Relaxed structures from a DFT study of SiH4 adsorbed on bare monoclinic ZrO2(-111)

They can include metastable forms and reference structures, such as a clean host or a free molecule. Learned potentials proposed many of the starting structures, and made any amorphous part.

A slab (H4O72SiZr36), relaxed in r2SCAN+rVV10 with the first 36 atoms held:
113
Lattice="11.9703 0 0 -4.9808 11.1149 0 0 0 26" pbc="T T F"
O 8.003 3.232 5
O 2.352 6.937 5
O -3.298 10.642 5
O 10.682 0.442 5.446
O 5.032 4.147 5.446
O -0.619 7.852 5.446
O 4.436 0.532 5.537
O -1.214 4.237 5.537
O 5.106 7.942 5.537
O 8.232 0.659 5.926
Zr 9.528 2.347 5.899
O 2.582 4.364 5.926
Zr 3.877 6.052 5.899
O -3.069 8.069 5.926
Zr -1.773 9.757 5.899
O 1.8 2.027 6.142
O 8.12 5.732 6.142
O 2.47 9.437 6.142
Zr 3.832 2.599 6.155
Zr -1.819 6.304 6.155
Zr 4.501 10.009 6.155
Zr 6.307 0.128 6.431
Zr 0.589 0.353 6.428
Zr 0.657 3.833 6.431
Zr 6.909 4.058 6.428
Zr 6.976 7.538 6.431
Zr 1.258 7.763 6.428
O 5.876 2.143 6.948
O 0.226 5.848 6.948
O 6.546 9.553 6.948
O -0.562 2.257 7.149
O 5.758 5.962 7.149
O 0.108 9.667 7.149
O 8.593 3.098 7.498
O 2.943 6.803 7.498
O -2.708 10.508 7.498
O 3.768 2.933 8.139
O -1.878 6.649 8.142
O 4.441 10.357 8.137
O 6.686 0.206 8.518
O 1.039 3.922 8.508
O 7.363 7.616 8.513
O 0.241 0.3 8.734
O 6.563 4.006 8.736
O 0.915 7.717 8.737
Zr 6.207 9.476 9.048
Zr 5.548 2.068 9.06
Zr -0.112 5.771 9.05
O -1.403 4.181 9.222
O 4.928 7.878 9.224
O 4.262 0.467 9.277
Zr -0.273 2.293 9.282
Zr 6.045 5.989 9.291
Zr 0.384 9.696 9.317
Zr 8.609 3.593 9.532
Zr 2.968 7.301 9.499
Zr -2.692 11.007 9.508
O 9.745 1.723 9.592
O 4.08 5.434 9.57
O -1.583 9.126 9.565
Zr 8.454 0.144 9.755
Zr 2.799 3.836 9.757
Zr -2.853 7.527 9.762
O 1.78 1.886 10.067
O 8.1 5.583 10.084
O 2.464 9.299 10.08
O 7.299 1.972 10.303
O 1.645 5.691 10.297
O -4.01 9.379 10.3
O 4.577 3.005 10.65
O -1.064 6.679 10.674
O 5.245 10.362 10.661
O -0.25 2.813 11.294
O 6.046 6.434 11.329
O 0.368 10.011 11.366
O 3.238 7.346 11.644
O 8.865 3.617 11.687
O -2.412 11.028 11.652
O 8.119 0.03 11.843
O 2.464 3.767 11.851
O -3.191 7.441 11.864
Zr 2.157 9.198 12.298
Zr 1.401 1.848 12.365
Zr 7.745 5.503 12.393
Zr 2.033 5.772 12.387
Zr -3.639 9.444 12.381
Zr 7.681 2.013 12.457
O 5.66 1.444 12.65
Zr 4.502 3.274 12.645
Zr 5.186 10.704 12.646
O 0.229 0.149 12.659
Zr -1.13 6.998 12.658
O 6.541 3.804 12.768
O 0.104 5.246 12.841
O 0.923 7.593 12.796
Zr -1.199 3.546 12.893
Zr 5.133 7.223 12.928
O 6.43 8.92 12.881
Zr -0.66 10.958 12.886
O 9.669 1.637 13.18
O 3.268 1.757 13.307
O 3.896 5.378 13.276
O -1.751 9.066 13.283
O 3.986 9.133 13.342
O -2.335 5.45 13.354
O 0.338 2.685 13.795
O 6.665 6.356 13.816
O 1.217 10.253 13.819
H 7.577 0.978 14.341
H 4.58 0.209 14.891
Si 6.206 0.448 14.944
H 5.858 1.883 15.305
H 1.612 10.929 16.227

A slab (H4O72SiZr36), relaxed in r2SCAN+rVV10 with the first 36 atoms held:
113
Lattice="11.9703 0 0 -4.9808 11.1149 0 0 0 26" pbc="T T F"
O 8.003 3.232 5
O 2.352 6.937 5
O -3.298 10.642 5
O 10.682 0.442 5.446
O 5.032 4.147 5.446
O -0.619 7.852 5.446
O 4.436 0.532 5.537
O -1.214 4.237 5.537
O 5.106 7.942 5.537
O 8.232 0.659 5.926
Zr 9.528 2.347 5.899
O 2.582 4.364 5.926
Zr 3.877 6.052 5.899
O -3.069 8.069 5.926
Zr -1.773 9.757 5.899
O 1.8 2.027 6.142
O 8.12 5.732 6.142
O 2.47 9.437 6.142
Zr 3.832 2.599 6.155
Zr -1.819 6.304 6.155
Zr 4.501 10.009 6.155
Zr 6.307 0.128 6.431
Zr 0.589 0.353 6.428
Zr 0.657 3.833 6.431
Zr 6.909 4.058 6.428
Zr 6.976 7.538 6.431
Zr 1.258 7.763 6.428
O 5.876 2.143 6.948
O 0.226 5.848 6.948
O 6.546 9.553 6.948
O -0.562 2.257 7.149
O 5.758 5.962 7.149
O 0.108 9.667 7.149
O 8.593 3.098 7.498
O 2.943 6.803 7.498
O -2.708 10.508 7.498
O 3.777 2.953 8.136
O -1.883 6.635 8.14
O 4.442 10.359 8.138
O 6.694 0.215 8.512
O 1.037 3.919 8.521
O 7.362 7.625 8.51
O 0.244 0.308 8.745
O 6.561 4.006 8.736
O 0.908 7.709 8.732
Zr 5.542 2.068 9.049
Zr -0.107 5.774 9.05
Zr 6.209 9.483 9.05
O 4.258 0.468 9.208
O 4.922 7.883 9.21
Zr -0.285 2.297 9.346
O -1.39 4.173 9.271
Zr 6.046 5.996 9.287
Zr 0.395 9.697 9.289
Zr 8.615 3.601 9.522
Zr 2.967 7.313 9.517
Zr -2.68 11 9.491
O 9.725 1.724 9.591
O 4.091 5.427 9.595
O -1.567 9.128 9.579
Zr 2.806 3.843 9.748
Zr 8.448 0.123 9.757
Zr -2.856 7.535 9.756
O 1.812 1.882 10.056
O 8.095 5.591 10.072
O 2.444 9.291 10.062
O 7.299 1.986 10.302
O 1.647 5.685 10.297
O -4.005 9.394 10.293
O 4.567 2.945 10.664
O -1.074 6.675 10.662
O 5.24 10.37 10.665
O 6.052 6.496 11.309
O 0.395 10.171 11.317
O -0.242 2.654 11.385
O -2.409 11.054 11.639
O 8.901 3.649 11.698
O 3.242 7.337 11.661
O 8.074 0.019 11.836
O 2.453 3.738 11.844
O -3.2 7.472 11.838
Zr 1.493 1.759 12.252
Zr 7.683 2.04 12.38
Zr 7.723 5.55 12.375
Zr 2.024 5.75 12.38
Zr 2.103 9.233 12.377
Zr -3.628 9.466 12.382
Zr 4.511 3.295 12.649
Zr -1.142 7.026 12.642
O 0.251 0.156 12.732
O 6.534 3.86 12.651
O 0.895 7.552 12.691
Zr 5.172 10.713 12.653
O 5.761 1.521 12.891
O 0.098 5.199 12.88
Zr 5.119 7.26 12.909
O 6.426 8.926 12.858
Zr -0.506 10.948 12.923
Zr -1.299 3.643 12.992
O 9.561 1.579 13.173
O 3.315 1.735 13.33
O 3.889 5.347 13.267
O -2.362 5.523 13.314
O -1.749 9.071 13.261
O 3.976 9.157 13.358
O 6.633 6.365 13.806
O 1.011 10.063 13.81
O 0.482 2.619 13.9
H 10.332 3.445 14.837
Si 0.284 1.925 15.385
H 11.059 1.045 15.468
H 1.465 1.022 15.565
H 0.3 2.923 16.475

A slab (H4O72SiZr36), relaxed in r2SCAN+rVV10 with the first 36 atoms held:
113
Lattice="11.9703 0 0 -4.9808 11.1149 0 0 0 26" pbc="T T F"
O 8.003 3.232 5
O 2.352 6.937 5
O -3.298 10.642 5
O 10.682 0.442 5.446
O 5.032 4.147 5.446
O -0.619 7.852 5.446
O 4.436 0.532 5.537
O -1.214 4.237 5.537
O 5.106 7.942 5.537
O 8.232 0.659 5.926
Zr 9.528 2.347 5.899
O 2.582 4.364 5.926
Zr 3.877 6.052 5.899
O -3.069 8.069 5.926
Zr -1.773 9.757 5.899
O 1.8 2.027 6.142
O 8.12 5.732 6.142
O 2.47 9.437 6.142
Zr 3.832 2.599 6.155
Zr -1.819 6.304 6.155
Zr 4.501 10.009 6.155
Zr 6.307 0.128 6.431
Zr 0.589 0.353 6.428
Zr 0.657 3.833 6.431
Zr 6.909 4.058 6.428
Zr 6.976 7.538 6.431
Zr 1.258 7.763 6.428
O 5.876 2.143 6.948
O 0.226 5.848 6.948
O 6.546 9.553 6.948
O -0.562 2.257 7.149
O 5.758 5.962 7.149
O 0.108 9.667 7.149
O 8.593 3.098 7.498
O 2.943 6.803 7.498
O -2.708 10.508 7.498
O 3.777 2.958 8.138
O -1.874 6.666 8.138
O 4.446 10.372 8.136
O 6.694 0.217 8.51
O 1.045 3.922 8.509
O 7.364 7.625 8.511
O 0.241 0.303 8.74
O 6.562 4.009 8.738
O 0.91 7.713 8.738
Zr 5.542 2.068 9.049
Zr -0.11 5.774 9.049
Zr 6.21 9.48 9.053
O 4.249 0.473 9.2
O -1.403 4.179 9.187
O 4.919 7.881 9.193
Zr -0.278 2.292 9.289
Zr 6.042 5.998 9.288
Zr 0.393 9.702 9.289
Zr 8.618 3.613 9.517
Zr 2.967 7.315 9.517
Zr -2.684 11.016 9.52
O 9.744 1.724 9.618
O 4.09 5.427 9.607
O -1.558 9.132 9.608
Zr 8.452 0.124 9.758
Zr 2.8 3.834 9.755
Zr -2.853 7.539 9.759
O 1.781 1.892 10.069
O 8.098 5.6 10.072
O 2.448 9.303 10.069
O 7.298 1.981 10.296
O 1.646 5.684 10.297
O -4 9.388 10.297
O 4.565 2.941 10.67
O -1.089 6.641 10.672
O 5.215 10.332 10.666
O -0.237 2.852 11.298
O 6.069 6.519 11.309
O 0.426 10.226 11.306
O 8.906 3.651 11.657
O 3.255 7.348 11.654
O -2.384 11.052 11.663
O 8.116 0.058 11.864
O 2.469 3.761 11.859
O -3.188 7.471 11.863
Zr 1.437 1.847 12.36
Zr 7.686 2.075 12.373
Zr 7.755 5.555 12.378
Zr 2.036 5.774 12.376
Zr 2.107 9.254 12.374
Zr -3.611 9.484 12.386
O 0.203 0.185 12.531
O 0.893 7.581 12.647
Zr 4.511 3.303 12.652
O 6.542 3.881 12.658
Zr -1.137 7.012 12.652
Zr 5.173 10.723 12.657
O 5.764 1.545 12.895
Zr -1.182 3.56 12.903
O 0.12 5.247 12.918
Zr 5.13 7.261 12.905
O 6.432 8.961 12.903
Zr -0.509 10.967 12.906
O 9.552 1.676 13.269
O 3.906 5.375 13.274
O -1.722 9.066 13.26
O 3.31 1.755 13.361
O -2.339 5.463 13.361
O 3.978 9.154 13.357
O 0.327 2.633 13.801
O 6.658 6.379 13.808
O 1.013 10.075 13.806
H -3.824 9.999 14.885
H 5.868 10.865 14.993
Si 6.885 10.02 15.682
H 6.38 8.649 15.881
H 7.184 10.677 16.975
